Relaxed structures: amorphous Zr50Pb25Ti25 oxide

A learned potential made each cell by melting and quenching, and DFT then relaxed it at 0 K.

A cell of the glass, with its volume free (O63Pb9Ti9Zr18), relaxed in r2SCAN+rVV10:
99
Lattice="11.0662 0 0 0 11.0662 0 0 0 11.0662" pbc="T T T"
O 8.131 2.567 0.024
Zr 7.709 0.549 0.138
O 6.97 5.013 0.096
Ti 10.682 6.171 0.451
O 1.254 5.388 0.595
O 5.85 0.632 0.99
O 10.763 2.923 0.978
Pb 4.536 3.482 1.02
O 9.061 7.112 1.029
O 6.518 7.303 1.017
O 0.173 9.966 1.039
O 4.166 8.838 1.194
O 3.855 5.848 1.389
O 2.913 10.938 1.431
Zr 2.02 9.018 1.588
Zr 7.989 8.809 1.7
O 0.5 7.418 1.915
Ti 4.832 10.527 1.915
O 8.509 10.854 1.871
Zr 7.705 5.45 1.957
O 10.033 5.313 2.285
O 2.996 2.89 2.611
Zr 5.029 7.342 2.567
O 6.192 9.316 2.591
O 8.169 3.592 2.684
O 0.48 1.369 2.83
Pb 2.007 5.393 2.767
O 5.967 5.513 2.944
Zr 10.195 3.068 2.953
Ti 10.155 7.129 3.05
O 9.601 8.884 3.011
Zr 2.45 1.045 3.132
O 2.945 7.758 3.099
Zr 10.326 10.808 3.161
O 8.032 7.097 3.295
O 4.398 0.208 3.492
O 1.356 9.906 3.499
O 9.265 1.39 3.717
Pb 7.159 2.086 3.985
O 0.141 3.99 4.414
O 0.076 7.052 4.621
O 5.605 7.721 4.603
Zr 2.035 8.427 4.904
O 2.317 1.378 5.144
Ti 7.354 6.96 5.102
O 10.096 10.329 5.25
O 8.604 5.531 5.275
Pb 5.806 10.292 5.295
Pb 2.768 3.546 5.413
O 8.484 2.862 5.614
O 2.901 6.743 5.692
O 3.665 9.286 5.673
Zr 10.697 5.357 5.866
O 8.374 8.193 5.943
O 6.249 6.004 6.366
Ti 10.025 8.987 6.45
Zr 4.55 7.508 6.544
O 0.92 8.933 6.58
Zr 7.66 4.296 6.743
O 6.025 3.024 6.763
O 1.178 4.515 6.802
Pb 9.604 1.358 6.87
O 7.541 0.303 7.004
Pb 2.616 0.39 7.131
O 4.896 0.578 7.222
O 5.955 8.893 7.221
O 10.586 7.07 7.355
O 9.624 4.677 7.474
O 2.885 2.69 7.678
Ti 6.336 1.419 7.865
Pb 4.601 4.319 8.044
O 9.465 9.651 8.078
O 3.295 8.043 8.175
O 8.099 2.689 8.411
Zr 1.271 7.922 8.457
Zr 7.343 9.489 8.529
Zr 1.601 3.857 8.707
O 7.37 5.171 8.697
Zr 9.387 6.2 8.814
O 1.63 5.92 9.009
O 0.143 2.644 9.143
O 7.915 7.522 9.09
O 0.974 9.777 9.196
O 6.727 0.214 9.413
O 5.667 2.854 9.445
O 4.863 6.215 9.73
Ti 7.241 3.649 9.812
Pb 3.92 9.648 9.812
O 5.902 8.642 9.884
O 10.667 7.482 10.036
O 3.106 4.044 10.163
Ti 6.452 6.892 10.216
Zr 10.431 9.861 10.31
O 9.75 0.736 10.371
O 9.836 4.895 10.355
Ti 10.02 2.62 10.519
Zr 2.988 6.11 10.607
O 2.256 8.032 10.743
O 8.305 9.585 10.748

A cell of the glass, with its volume free (O63Pb9Ti9Zr18), relaxed in r2SCAN+rVV10:
99
Lattice="11.1941 0 0 0 11.1941 0 0 0 11.1941" pbc="T T T"
O 0.319 2.459 0.109
Zr 9.885 9.507 0.112
O 5.83 10.395 0.216
O 2.904 9.153 0.254
O 8.397 10.923 0.612
Pb 4.469 1.187 0.914
Ti 0.447 0.829 0.975
O 1.699 6.549 1.075
Zr 7.876 6.875 1.082
Pb 4.265 5.611 1.349
O 6.174 8.052 1.301
O 8.526 3.478 1.482
Pb 10.925 4.135 1.579
O 2.055 0.79 1.704
O 6.64 5.233 1.678
O 11.085 10.077 1.714
Zr 1.566 8.426 1.841
O 8.72 8.689 1.773
Zr 8.373 1.468 1.854
Zr 6.954 9.864 1.993
O 10.428 1.485 2.249
O 9.083 5.899 2.397
O 6.516 0.707 2.482
O 4.219 10.44 2.626
O 3.883 2.262 2.93
O 0.062 7.758 3.129
O 3.135 7.925 3.069
O 8.682 10.934 3.3
Zr 7.701 4.415 3.403
Zr 2.849 0.441 3.607
Zr 10.323 9.686 3.657
O 8.138 2.341 3.779
O 1.265 10.09 3.785
O 5.825 4.21 3.884
Ti 4.425 9.06 3.97
O 6.346 9.661 4.024
Zr 9.974 6.535 4.183
Ti 4.745 2.855 4.452
Zr 7.154 0.453 4.613
O 10.442 4.491 4.567
O 9.113 8.32 4.562
Pb 10.438 2.046 4.753
O 8.015 5.873 4.781
Pb 2.848 6.577 5.008
O 4.867 7.567 5.024
O 1.496 1.198 5.062
O 3.426 10.016 5.086
O 3.929 1.27 5.229
O 6.214 1.982 5.521
O 3.588 3.726 5.53
O 10.645 10.465 5.591
Pb 7.162 7.798 5.739
O 10.969 6.585 6.031
Zr 1.477 10.248 5.98
O 1.61 8.229 6.219
O 8.06 10.875 6.163
Ti 2.671 2.207 6.289
O 9.123 3.351 6.602
O 1.184 3.49 6.597
Zr 10.821 4.659 6.69
O 2.428 0.33 7.261
Ti 0.244 7.838 7.508
O 9.528 8.528 7.531
Zr 9.608 10.705 7.464
Pb 6.078 2.593 7.671
O 10.593 1.267 7.777
O 3.727 2.301 7.925
O 0.471 9.784 7.949
Ti 9.297 2.524 8.176
O 8.2 6.396 8.311
O 8.096 1.095 8.424
O 10.847 6.26 8.503
Ti 3.729 0.405 8.593
O 10.52 3.887 8.678
O 5.561 0.619 8.898
O 1.639 7.735 8.882
Ti 8.238 8.137 8.898
Pb 4.211 5.206 9.042
O 3.722 9.655 8.985
Pb 1.336 2.676 9.299
O 6.591 8.918 9.29
O 8.22 3.648 9.428
Ti 9.262 5.31 9.448
O 8.936 10.078 9.417
Zr 1.692 9.71 9.8
O 2.211 4.88 9.9
Zr 7.219 0.028 9.986
O 2.669 0.538 10.014
Zr 0.978 6.396 10.343
Zr 4.794 8.795 10.541
O 4.496 6.831 10.588
O 8.965 7.776 10.554
O 0.145 10.955 10.587
O 7.793 5.654 10.674
O 5.073 4.031 10.806
O 10.453 5.418 10.932
O 0.424 8.402 11.005
O 7.135 1.784 11.17
Zr 7.036 3.852 11.179

A cell of the glass, with its volume free (O63Pb9Ti9Zr18), relaxed in r2SCAN+rVV10:
99
Lattice="11.1826 0 0 0 11.1826 0 0 0 11.1826" pbc="T T T"
O 4.429 4.223 0.034
Zr 2.814 5.503 0.276
Pb 0.627 10.915 0.279
O 3.08 1.46 0.703
O 4.49 9.633 0.657
Zr 4.896 0.54 0.823
Pb 11.06 4.132 0.792
O 7.324 4.944 0.83
O 9.555 6.313 0.825
Ti 10.949 7.571 1.051
O 9.716 0.212 1.249
O 1.487 8.885 1.157
O 6.842 0.084 1.423
Ti 5.76 4.136 1.425
O 3.486 6.899 1.534
Ti 8.33 9.966 1.531
O 7.039 8.554 1.634
Ti 3.229 8.656 1.618
O 5.932 2.378 1.703
O 9.76 8.766 1.895
O 1.924 4.478 1.975
O 0.862 0.102 2.626
O 0.402 6.845 2.603
Pb 8.105 6.812 2.847
O 4.654 0.498 3.019
O 5.329 4.738 3.016
Pb 2.465 1.802 3.225
O 8.633 2.096 3.181
Zr 10.183 0.639 3.313
Zr 6.758 1.13 3.277
O 3.381 9.191 3.316
O 8.314 10.678 3.377
Zr 1.399 5.426 3.667
O 7.917 4.62 4.021
O 11.036 2.306 4.109
Pb 1.108 9.368 4.064
Ti 9.335 3.53 4.233
O 10.745 4.831 4.42
O 6.148 2.568 4.608
O 2.459 6.789 4.637
Zr 4.379 10.447 4.667
Ti 6.207 4.38 4.84
O 6.379 11.053 4.937
O 6.232 6.403 4.967
O 8.416 8.039 4.985
O 2.443 11.105 4.955
O 1.999 3.96 5.082
O 10.252 10.665 5.061
O 5.085 8.666 5.326
Zr 8.162 10.048 5.416
Zr 4.16 6.898 5.618
O 4.43 4.845 5.791
O 9.311 3.13 5.963
Zr 0.322 3.367 6.082
O 3.555 2.021 6.2
Ti 7.267 7.222 6.269
Pb 10.568 7.217 6.315
O 6.89 4.139 6.607
O 8.447 0.35 6.728
Ti 3.354 3.669 6.701
O 0.532 1.494 6.839
O 4.262 10.694 6.845
O 7.088 8.999 6.979
Zr 2.409 0.441 7.061
Pb 6.513 1.746 7.085
O 8.591 6.365 7.135
O 3.377 7.919 7.219
Zr 10.396 11.136 7.276
O 10.633 4.661 7.428
O 9.717 9.127 7.391
O 5.652 6.855 7.503
O 1.096 10.129 7.455
O 1.767 3.935 7.626
Zr 5.129 9.044 7.578
Zr 8.578 4.249 7.815
O 0.543 6.996 8.28
O 4.318 3.698 8.417
O 8.281 2.449 8.519
O 2.612 1.102 8.928
Zr 0.771 5.157 9.008
Zr 5.17 5.525 9
Pb 1.977 8.467 9
O 9.856 11.062 9.238
O 7.119 4.983 9.28
O 2.934 5.916 9.446
Zr 9.265 9.034 9.402
O 5.552 9.58 9.392
O 9.753 4.823 9.793
Zr 3.426 2.459 10.058
O 7.972 7.468 10.051
O 5.214 1.46 10.287
O 1.662 3.732 10.449
Pb 8.248 1.238 10.488
O 5.282 6.815 10.526
O 10.797 8.643 10.513
Ti 8.328 5.712 10.639
O 7.972 9.93 10.763
Zr 6.218 8.513 10.929
O 0.8 6.091 11.093

A cell of the glass, with its volume free (O63Pb9Ti9Zr18), relaxed in r2SCAN+rVV10:
99
Lattice="11.1158 0 0 0 11.1158 0 0 0 11.1158" pbc="T T T"
O 1.315 0.352 0.263
O 0.356 3.831 0.422
O 10.513 9.84 0.401
O 6.903 8.67 0.46
Zr 8.441 10.108 0.531
O 4.164 6.833 0.622
O 9.754 6.966 0.573
O 4.091 1.482 0.71
Zr 6.131 1.575 0.701
O 2.893 4.453 0.802
O 1.442 8.535 1.146
Ti 4.573 5.185 1.195
Pb 9.481 2.412 1.428
Pb 4.74 8.954 1.565
Ti 1.002 10.151 1.624
O 7.855 0.62 1.672
O 6.569 5.542 1.754
Zr 1.444 3.878 2.086
O 5.475 0.111 2.213
Ti 3.698 0.972 2.522
O 6.301 2.561 2.513
Pb 8.819 6.993 2.549
O 2.756 10.566 2.536
O 8.501 9.497 2.609
O 2.403 2.255 2.694
O 8.786 4.383 2.923
O 4.552 4.658 3.057
O 0.112 10.754 3.209
Zr 6.751 4.243 3.325
O 1.611 5.438 3.306
O 11.091 3.125 3.493
Zr 7.057 10.869 3.548
O 10.842 8.155 3.571
Pb 4.873 6.917 4.049
O 2.837 8.28 4.011
O 5.418 9.529 4.238
O 8.972 0.523 4.335
Zr 1.24 7.082 4.323
Zr 9.784 9.67 4.37
O 3.851 0.864 4.463
Ti 9.966 4.196 4.5
Pb 0.909 1.291 4.655
O 10.288 5.918 4.807
Zr 3.416 10.009 4.891
Pb 3.173 4.006 5.006
O 7.785 9.385 5.034
O 6.626 0.803 5.277
O 8.424 3.412 5.309
O 6.259 4.868 5.261
O 3.31 6.135 5.491
Zr 8.464 1.51 6.053
Ti 6.214 9.144 6.051
O 1.825 10.043 6.133
O 11.037 3.982 6.2
O 5.632 7.451 6.191
O 0.852 7.171 6.29
O 10.487 1.5 6.442
O 10.056 9.238 6.416
Pb 4.899 1.327 6.552
O 4.672 10.121 6.594
Ti 7.232 4.469 6.783
O 4.069 4.152 7.111
O 8.63 5.575 7.106
Zr 10.602 5.87 7.108
O 6.987 2.582 7.319
Zr 4.328 6.268 7.373
Zr 1.062 8.805 7.592
O 7.118 9.217 7.706
O 8.386 0.299 7.789
Ti 10.864 2.783 7.792
O 2.9 7.691 7.845
Ti 9.022 9.671 7.955
O 6.17 5.049 8.19
O 9.223 2.921 8.406
O 0.361 4.568 8.533
O 10.741 7.432 8.57
O 10.774 10.203 8.633
O 0.569 1.646 9.02
O 5.254 7.471 9.039
Zr 4.653 3.714 9.052
Zr 7.73 1.704 9.222
O 3.491 5.537 9.243
O 2.875 2.966 9.521
O 5.682 1.986 9.562
O 1.671 9.047 9.576
Zr 6.297 9.034 9.66
O 8.605 9.1 9.696
Pb 3.158 0.618 9.918
Zr 3.237 7.668 9.923
Ti 11.055 0.248 10.035
Zr 1.679 4.54 10.096
O 6.897 0.008 10.432
O 4.374 9.461 10.44
O 9.388 0.797 10.461
O 1.486 6.542 10.505
Zr 11.101 7.917 10.626
Pb 7.485 5.267 10.678
O 5.4 4.264 10.933
O 7.738 2.859 10.995

A cell of the glass, with its volume free (O63Pb9Ti9Zr18), relaxed in r2SCAN+rVV10:
99
Lattice="11.2339 0 0 0 11.2339 0 0 0 11.2339" pbc="T T T"
O 4.932 5.334 0.159
O 10.487 4.889 0.546
Ti 7.306 1.194 0.619
Pb 2.085 1.475 0.754
Zr 8.989 9.331 0.804
Zr 3.162 4.803 0.899
O 8.939 0.162 1.014
Zr 8.786 6.067 1.013
O 11.075 9.609 1.123
O 10.818 2.132 1.159
Zr 6.322 3.936 1.405
O 8.05 2.578 1.655
O 1.712 3.544 1.735
O 6.152 0.58 1.832
O 4.377 3.498 1.93
O 6.991 5.914 1.997
Pb 5.456 7.915 1.968
O 7.371 9.327 2.014
O 9.527 7.726 2.097
Zr 11.009 4.014 2.351
O 3.062 6.159 2.395
O 2.295 10.28 2.477
Ti 9.608 1.296 2.578
Ti 0.643 9.803 2.841
O 9.323 5.293 2.899
O 0.845 7.936 3.131
O 10.945 0.152 3.219
O 4.929 9.718 3.438
O 6.55 3.881 3.505
Zr 6.705 10.693 3.457
O 10.205 2.708 3.646
O 0.59 5.431 3.595
O 8.343 0.684 3.761
Zr 10.353 6.915 3.854
Pb 3.299 3.348 4.003
Ti 2.226 6.696 3.952
O 6.023 7.218 3.963
Zr 7.219 5.668 4.175
Zr 3.268 10.19 4.371
O 3.167 8.094 4.621
O 2.948 0.993 4.776
O 1.192 9.943 4.847
O 5.829 0.724 4.94
Pb 7.436 2.401 5.042
O 10.077 8.797 5.082
O 7.309 9.467 5.129
O 8.928 6.313 5.261
Pb 0.64 0.993 5.374
O 2.871 5.543 5.351
O 0.677 7.009 5.647
O 4.768 3.067 5.733
O 6.175 5.436 5.949
Pb 5.435 7.971 6.005
Ti 0.423 8.798 6.203
Ti 8.603 9.217 6.293
Zr 4.545 1.16 6.465
O 3.801 10.344 6.469
Pb 10.057 4.869 6.762
Zr 2.146 6.294 7.127
Zr 4.848 4.532 7.184
O 0.585 10.598 7.155
O 8.911 10.804 7.168
O 1.97 8.381 7.454
O 2.512 1.204 7.594
O 7.661 8.304 7.618
O 7.929 2.648 7.704
O 10.326 8.581 7.668
O 2.644 4.221 7.757
O 4.074 6.405 7.814
O 6.014 0.613 7.858
Zr 2.508 10.362 8.105
O 4.561 2.553 8.22
O 0.457 5.791 8.166
O 8.749 5.802 8.41
Zr 7.966 0.806 8.53
Ti 10.648 10.323 8.68
Ti 2.607 2.692 8.756
O 6.109 4.77 8.753
O 10.172 0.813 9.004
Zr 8.958 7.719 9.046
Zr 7.954 4.044 9.231
O 10.177 3.969 9.389
O 0.969 10.032 9.617
O 3.75 10.893 9.592
Pb 5.522 6.688 9.75
Zr 5.067 1.192 9.751
O 1.095 2.352 9.828
O 9.368 9.63 9.907
Ti 0.127 5.429 10.003
O 6.847 0.161 10.216
O 8.394 2.172 10.167
O 10.709 7.123 10.335
Zr 10.407 2.258 10.428
O 3.485 2.516 10.451
O 1.811 5.419 10.631
O 8.101 7.634 10.96
O 6.03 2.467 11.117
O 7.706 4.751 11.09
Pb 1.294 8.39 11.177

A cell of the glass, with its volume free (O63Pb9Ti9Zr18), relaxed in r2SCAN+rVV10:
99
Lattice="11.3024 0 0 0 11.3024 0 0 0 11.3024" pbc="T T T"
O 2.96 6.548 0.119
O 7.647 4.093 0.301
Zr 1.694 8.039 0.652
Zr 6.96 6.417 0.8
Pb 9.694 9.579 0.785
Zr 2.296 2.812 1.203
O 5.068 7.408 1.238
Pb 5.897 9.514 1.158
O 1.801 10.057 1.177
Pb 10.861 4.906 1.343
O 1.819 4.792 1.523
O 7.785 8.239 1.5
O 5.949 2.45 1.632
O 0.322 2.655 1.601
O 5.542 4.956 1.557
O 11.081 7.845 1.56
O 8.821 1.838 1.722
Zr 3.673 5.72 2.087
O 3.154 1.17 2.281
Zr 7.741 3.542 2.317
O 7.891 5.634 2.429
O 3.683 3.556 2.578
Ti 10.28 1.979 2.716
O 2.113 7.488 2.66
Ti 4.715 2.06 2.934
Zr 1.948 10.916 2.916
O 0.059 0.39 2.972
O 9.671 3.746 3.24
O 5.981 0.556 3.567
Zr 0.341 8.062 3.569
O 9.923 9.354 3.641
Pb 8.204 7.841 3.766
O 6.19 8.831 3.771
O 3.593 10.227 3.853
O 4.085 5.908 3.997
O 7.223 3.117 4.268
Ti 5.324 10.3 4.292
O 1.04 9.752 4.427
O 9.749 1.628 4.515
O 4.737 2.413 4.781
Pb 6.186 5.63 4.811
Zr 10.413 10.99 4.829
O 0.077 6.68 4.954
Ti 9.054 3.411 5.304
Zr 6.614 1.418 5.519
O 8.191 11.193 5.496
O 8.818 5.174 5.558
O 0.79 0.984 5.697
O 2.147 3.829 5.749
Pb 2.502 6.304 5.75
O 5.445 10.914 5.991
O 10.747 3.669 6.174
Zr 3.949 3.293 6.46
O 8.049 2.483 6.637
Ti 0.916 2.568 6.581
O 4.88 5.119 6.585
O 10.291 10.078 6.618
Pb 2.547 10.944 6.567
Zr 10.523 5.846 6.697
O 5.558 2.165 7.184
Ti 8.507 10.671 7.233
O 2.755 1.852 7.389
O 1.029 5.638 7.486
O 7.792 9.06 7.591
O 10.244 7.696 7.765
O 6.658 6.653 7.981
O 7.051 0.272 8.131
Pb 5.532 9.761 8.211
O 0.39 2.294 8.326
O 9.225 5.452 8.266
O 1.384 10.291 8.34
Ti 5.407 5.524 8.437
Ti 6.908 2.092 8.531
O 3.853 3.914 8.544
O 9.675 0.032 8.587
Zr 10.829 9.523 8.714
O 3.939 6.754 8.822
Zr 8.449 7.421 8.802
O 6.683 4.035 9.035
O 3.729 11.25 9.169
Zr 3.597 1.94 9.392
O 8.567 2.276 9.397
Pb 2.068 5.21 9.438
Zr 10.528 1.572 9.707
Zr 8.748 4.335 9.839
O 5.612 1.904 9.944
O 9.299 8.875 9.96
O 0.777 8.666 10.274
Zr 2.055 10.59 10.262
O 6.095 8.372 10.358
O 10.485 3.606 10.536
O 5.515 5.701 10.462
Ti 4.451 7.478 10.523
O 0.003 11.18 10.478
O 8.349 6.306 10.555
O 2.182 1.378 10.776
O 3.385 9.002 10.781
O 3.642 3.409 11.069
Zr 5.659 3.698 11.108
